Relaxed structures: Pd(111) on NaCl(110) (rock salt structure)

The metal film is strained to fit the substrate, and the learned potential PET-MAD placed it. DFT then relaxed the substrate's upper half and the film's two nearest planes, with the rest of the film rigid.

The interface (30 Cl, 30 Na and 80 Pd atoms), relaxed in r2SCAN+rVV10:
140
Lattice="7.8732 5.5672 0 -7.8732 11.1344 0 0 0 28.2831" pbc="T T F"
Cl -1.961 5.567 5.5
Cl 1.975 5.567 5.5
Cl 5.912 5.567 5.5
Cl -5.898 11.134 5.5
Cl -1.961 11.134 5.5
Cl 1.975 11.134 5.5
Na 1.963 2.788 5.679
Na -1.974 8.356 5.679
Na 1.963 8.355 5.679
Na 5.9 8.355 5.679
Na -1.974 13.923 5.679
Na 1.963 13.923 5.679
Na -3.927 5.57 7.423
Na 0.01 5.569 7.423
Na 3.946 5.569 7.423
Na -7.864 11.137 7.423
Na -3.927 11.137 7.423
Na 0.01 11.137 7.423
Cl 0 2.784 7.505
Cl 3.936 2.784 7.505
Cl -3.937 8.351 7.505
Cl 0 8.351 7.505
Cl 3.936 8.351 7.505
Cl 0 13.918 7.505
Na -1.968 2.784 9.481
Na 1.968 2.784 9.481
Cl -1.968 5.567 9.481
Cl 1.968 5.567 9.481
Cl 5.905 5.567 9.481
Na -5.905 8.351 9.481
Na -1.968 8.351 9.481
Na 1.968 8.351 9.481
Cl -5.905 11.134 9.481
Cl -1.968 11.134 9.481
Cl 1.968 11.134 9.481
Na -1.968 13.918 9.481
Cl 3.926 2.783 11.436
Cl -3.927 8.352 11.429
Na -3.94 11.134 11.445
Cl -0.011 2.777 11.479
Na -3.931 5.571 11.475
Na 0 5.567 11.495
Na 3.934 5.561 11.486
Na 7.849 5.56 11.505
Cl 3.94 8.348 11.475
Cl 0.014 8.356 11.491
Na 0.015 11.139 11.515
Cl 0 13.916 11.479
Na -5.846 8.335 13.347
Na -2.019 13.945 13.341
Na 1.988 2.719 13.368
Na -1.971 2.846 13.385
Na 1.995 8.285 13.391
Na -2.006 8.397 13.362
Cl -5.873 11.093 13.409
Cl -2.029 11.17 13.424
Cl 1.967 5.471 13.462
Cl -1.98 5.646 13.459
Cl 5.859 5.575 13.482
Cl 2.035 11.142 13.465
Pd 2.044 4.552 15.917
Pd 4.813 4.798 15.942
Pd -2.273 6.46 15.919
Pd -5.444 10.932 15.9
Pd -2.654 11.198 15.9
Pd 2.819 11.758 15.926
Pd 0.858 2.029 16.048
Pd -0.703 4.238 16.006
Pd 0.475 6.774 16.025
Pd 3.239 7.044 16.032
Pd -3.862 8.69 15.992
Pd 4.4 9.518 16.011
Pd 0.082 11.492 16.032
Pd -4.244 13.434 16.01
Pd -0.313 16.212 16.011
Pd 5.99 7.305 16.06
Pd -1.085 8.981 16.059
Pd 1.647 9.265 16.076
Pd -1.486 13.71 16.103
Pd 1.244 13.992 16.086
Pd 0.803 3.639 18.246
Pd 3.543 3.907 18.217
Pd -3.551 5.574 18.233
Pd -2.377 8.05 18.24
Pd -3.94 10.307 18.2
Pd -0.393 1.12 18.291
Pd -1.966 3.344 18.269
Pd -0.804 5.849 18.263
Pd 1.961 6.122 18.268
Pd 4.717 6.394 18.279
Pd -5.113 7.784 18.254
Pd 0.388 8.348 18.291
Pd 3.154 8.625 18.28
Pd -6.683 10.044 18.263
Pd -1.197 10.583 18.272
Pd 1.578 10.872 18.282
Pd -5.512 12.52 18.254
Pd -2.777 12.786 18.266
Pd -0.006 13.083 18.306
Pd -1.583 15.325 18.279
Pd -0.494 2.711 20.492
Pd 2.262 2.99 20.492
Pd -2.069 4.938 20.492
Pd 0.687 5.216 20.492
Pd 3.443 5.495 20.492
Pd 6.198 5.773 20.492
Pd -3.643 7.165 20.492
Pd -0.888 7.443 20.492
Pd 1.868 7.722 20.492
Pd 4.624 8 20.492
Pd -5.218 9.392 20.492
Pd -2.462 9.67 20.492
Pd 0.293 9.949 20.492
Pd 3.049 10.227 20.492
Pd -6.792 11.619 20.492
Pd -4.037 11.897 20.492
Pd -1.281 12.175 20.492
Pd 1.474 12.454 20.492
Pd -2.856 14.402 20.492
Pd -0.1 14.681 20.492
Pd 0.95 2.062 22.739
Pd -0.625 4.289 22.739
Pd 2.13 4.567 22.739
Pd 4.886 4.845 22.739
Pd -2.2 6.515 22.739
Pd 0.556 6.794 22.739
Pd 3.311 7.072 22.739
Pd 6.067 7.35 22.739
Pd -3.774 8.742 22.739
Pd -1.019 9.021 22.739
Pd 1.737 9.299 22.739
Pd 4.492 9.577 22.739
Pd -5.349 10.969 22.739
Pd -2.593 11.248 22.739
Pd 0.162 11.526 22.739
Pd 2.918 11.804 22.739
Pd -4.168 13.474 22.739
Pd -1.413 13.753 22.739
Pd 1.343 14.031 22.739
Pd -0.231 16.258 22.739

The strained film alone (80 Pd atoms), relaxed in r2SCAN+rVV10:
80
Lattice="7.8732 5.5672 0 -7.8732 11.1344 0 0 0 28.2831" pbc="T T F"
Pd 0.872 2.017 16.023
Pd -0.702 4.242 16.016
Pd 2.054 4.517 16.017
Pd 4.809 4.8 16.017
Pd -2.282 6.466 16.018
Pd 0.476 6.744 16.017
Pd 3.234 7.024 16.015
Pd 5.991 7.306 16.018
Pd -3.852 8.696 16.024
Pd -1.096 8.971 16.022
Pd 1.658 9.248 16.02
Pd 4.414 9.528 16.017
Pd -5.424 10.921 16.021
Pd -2.674 11.2 16.023
Pd 0.085 11.477 16.014
Pd 2.841 11.754 16.015
Pd -4.247 13.429 16.022
Pd -1.488 13.708 16.024
Pd 1.266 13.985 16.026
Pd -0.308 16.213 16.013
Pd -0.398 1.112 18.269
Pd -1.972 3.338 18.268
Pd 0.782 3.618 18.27
Pd 3.537 3.892 18.274
Pd -3.548 5.564 18.267
Pd -0.794 5.847 18.265
Pd 1.964 6.12 18.265
Pd 4.721 6.397 18.265
Pd -5.122 7.788 18.269
Pd -2.364 8.069 18.27
Pd 0.393 8.351 18.271
Pd 3.147 8.625 18.269
Pd -6.697 10.02 18.268
Pd -3.942 10.293 18.278
Pd -1.185 10.578 18.266
Pd 1.572 10.856 18.265
Pd -5.515 12.519 18.268
Pd -2.756 12.798 18.265
Pd -0.003 13.082 18.271
Pd -1.579 15.309 18.267
Pd -0.494 2.711 20.492
Pd 2.262 2.99 20.492
Pd -2.069 4.938 20.492
Pd 0.687 5.216 20.492
Pd 3.443 5.495 20.492
Pd 6.198 5.773 20.492
Pd -3.643 7.165 20.492
Pd -0.888 7.443 20.492
Pd 1.868 7.722 20.492
Pd 4.624 8 20.492
Pd -5.218 9.392 20.492
Pd -2.462 9.67 20.492
Pd 0.293 9.949 20.492
Pd 3.049 10.227 20.492
Pd -6.792 11.619 20.492
Pd -4.037 11.897 20.492
Pd -1.281 12.175 20.492
Pd 1.474 12.454 20.492
Pd -2.856 14.402 20.492
Pd -0.1 14.681 20.492
Pd 0.95 2.062 22.739
Pd -0.625 4.289 22.739
Pd 2.13 4.567 22.739
Pd 4.886 4.845 22.739
Pd -2.2 6.515 22.739
Pd 0.556 6.794 22.739
Pd 3.311 7.072 22.739
Pd 6.067 7.35 22.739
Pd -3.774 8.742 22.739
Pd -1.019 9.021 22.739
Pd 1.737 9.299 22.739
Pd 4.492 9.577 22.739
Pd -5.349 10.969 22.739
Pd -2.593 11.248 22.739
Pd 0.162 11.526 22.739
Pd 2.918 11.804 22.739
Pd -4.168 13.474 22.739
Pd -1.413 13.753 22.739
Pd 1.343 14.031 22.739
Pd -0.231 16.258 22.739

The substrate's slab alone (30 Cl and 30 Na atoms), relaxed in r2SCAN+rVV10:
60
Lattice="7.8732 5.5672 0 -7.8732 11.1344 0 0 0 28.2831" pbc="T T F"
Cl -1.961 5.567 5.5
Cl 1.975 5.567 5.5
Cl 5.912 5.567 5.5
Cl -5.898 11.134 5.5
Cl -1.961 11.134 5.5
Cl 1.975 11.134 5.5
Na 1.963 2.788 5.679
Na -1.974 8.356 5.679
Na 1.963 8.355 5.679
Na 5.9 8.355 5.679
Na -1.974 13.923 5.679
Na 1.963 13.923 5.679
Na -3.927 5.57 7.423
Na 0.01 5.569 7.423
Na 3.946 5.569 7.423
Na -7.864 11.137 7.423
Na -3.927 11.137 7.423
Na 0.01 11.137 7.423
Cl 0 2.784 7.505
Cl 3.936 2.784 7.505
Cl -3.937 8.351 7.505
Cl 0 8.351 7.505
Cl 3.936 8.351 7.505
Cl 0 13.918 7.505
Na -1.968 2.784 9.481
Na 1.968 2.784 9.481
Cl -1.968 5.567 9.481
Cl 1.968 5.567 9.481
Cl 5.905 5.567 9.481
Na -5.905 8.351 9.481
Na -1.968 8.351 9.481
Na 1.968 8.351 9.481
Cl -5.905 11.134 9.481
Cl -1.968 11.134 9.481
Cl 1.968 11.134 9.481
Na -1.968 13.918 9.481
Cl -0.001 2.785 11.452
Cl 3.936 2.785 11.452
Na -0.014 5.572 11.539
Na 3.923 5.572 11.539
Na 7.859 5.572 11.539
Cl -3.937 8.352 11.452
Cl -0.001 8.352 11.452
Cl 3.936 8.352 11.452
Na -3.95 11.139 11.539
Na -0.014 11.139 11.539
Na 3.923 11.139 11.539
Cl -0.001 13.919 11.452
Na -1.974 2.795 13.275
Na 1.963 2.795 13.275
Na -5.91 8.362 13.275
Na -1.974 8.362 13.275
Na 1.963 8.362 13.275
Na -1.974 13.929 13.275
Cl -1.983 5.567 13.451
Cl 1.954 5.567 13.451
Cl 5.89 5.567 13.451
Cl -5.92 11.134 13.451
Cl -1.983 11.134 13.451
Cl 1.954 11.134 13.451

The strained film alone (80 Pd atoms), relaxed in r2SCAN+rVV10:
80
Lattice="7.8732 5.5672 0 -7.8732 11.1344 0 0 0 28.2831" pbc="T T F"
Pd 0.887 2.023 15.675
Pd -0.688 4.25 15.675
Pd 2.067 4.528 15.675
Pd 4.823 4.807 15.675
Pd -2.263 6.477 15.675
Pd 0.493 6.755 15.675
Pd 3.248 7.034 15.675
Pd 6.004 7.312 15.675
Pd -3.837 8.704 15.675
Pd -1.082 8.982 15.675
Pd 1.674 9.261 15.675
Pd 4.429 9.539 15.675
Pd -5.412 10.931 15.675
Pd -2.656 11.209 15.675
Pd 0.099 11.487 15.675
Pd 2.855 11.766 15.675
Pd -4.231 13.436 15.675
Pd -1.476 13.714 15.675
Pd 1.28 13.993 15.675
Pd -0.295 16.22 15.675
Pd -0.417 1.102 17.942
Pd -1.992 3.329 17.942
Pd 0.764 3.607 17.942
Pd 3.52 3.886 17.942
Pd -3.566 5.556 17.942
Pd -0.811 5.834 17.942
Pd 1.945 6.113 17.942
Pd 4.701 6.391 17.942
Pd -5.141 7.783 17.942
Pd -2.385 8.061 17.942
Pd 0.37 8.339 17.942
Pd 3.126 8.618 17.942
Pd -6.716 10.01 17.942
Pd -3.96 10.288 17.942
Pd -1.204 10.566 17.942
Pd 1.551 10.845 17.942
Pd -5.535 12.515 17.942
Pd -2.779 12.793 17.942
Pd -0.023 13.072 17.942
Pd -1.598 15.298 17.942
Pd -0.538 2.687 20.175
Pd 2.218 2.966 20.175
Pd -2.112 4.914 20.175
Pd 0.643 5.193 20.175
Pd 3.399 5.471 20.175
Pd 6.154 5.749 20.175
Pd -3.687 7.141 20.175
Pd -0.931 7.42 20.175
Pd 1.824 7.698 20.175
Pd 4.58 7.976 20.175
Pd -5.262 9.368 20.175
Pd -2.506 9.647 20.175
Pd 0.25 9.925 20.175
Pd 3.005 10.203 20.175
Pd -6.836 11.595 20.175
Pd -4.081 11.873 20.175
Pd -1.325 12.152 20.175
Pd 1.431 12.43 20.175
Pd -2.9 14.379 20.175
Pd -0.144 14.657 20.175
Pd 0.906 2.038 22.422
Pd -0.669 4.265 22.422
Pd 2.087 4.543 22.422
Pd 4.842 4.822 22.422
Pd -2.244 6.492 22.422
Pd 0.512 6.77 22.422
Pd 3.268 7.048 22.422
Pd 6.023 7.327 22.422
Pd -3.818 8.719 22.422
Pd -1.063 8.997 22.422
Pd 1.693 9.275 22.422
Pd 4.449 9.554 22.422
Pd -5.393 10.945 22.422
Pd -2.637 11.224 22.422
Pd 0.118 11.502 22.422
Pd 2.874 11.78 22.422
Pd -4.212 13.451 22.422
Pd -1.456 13.729 22.422
Pd 1.299 14.007 22.422
Pd -0.275 16.234 22.422
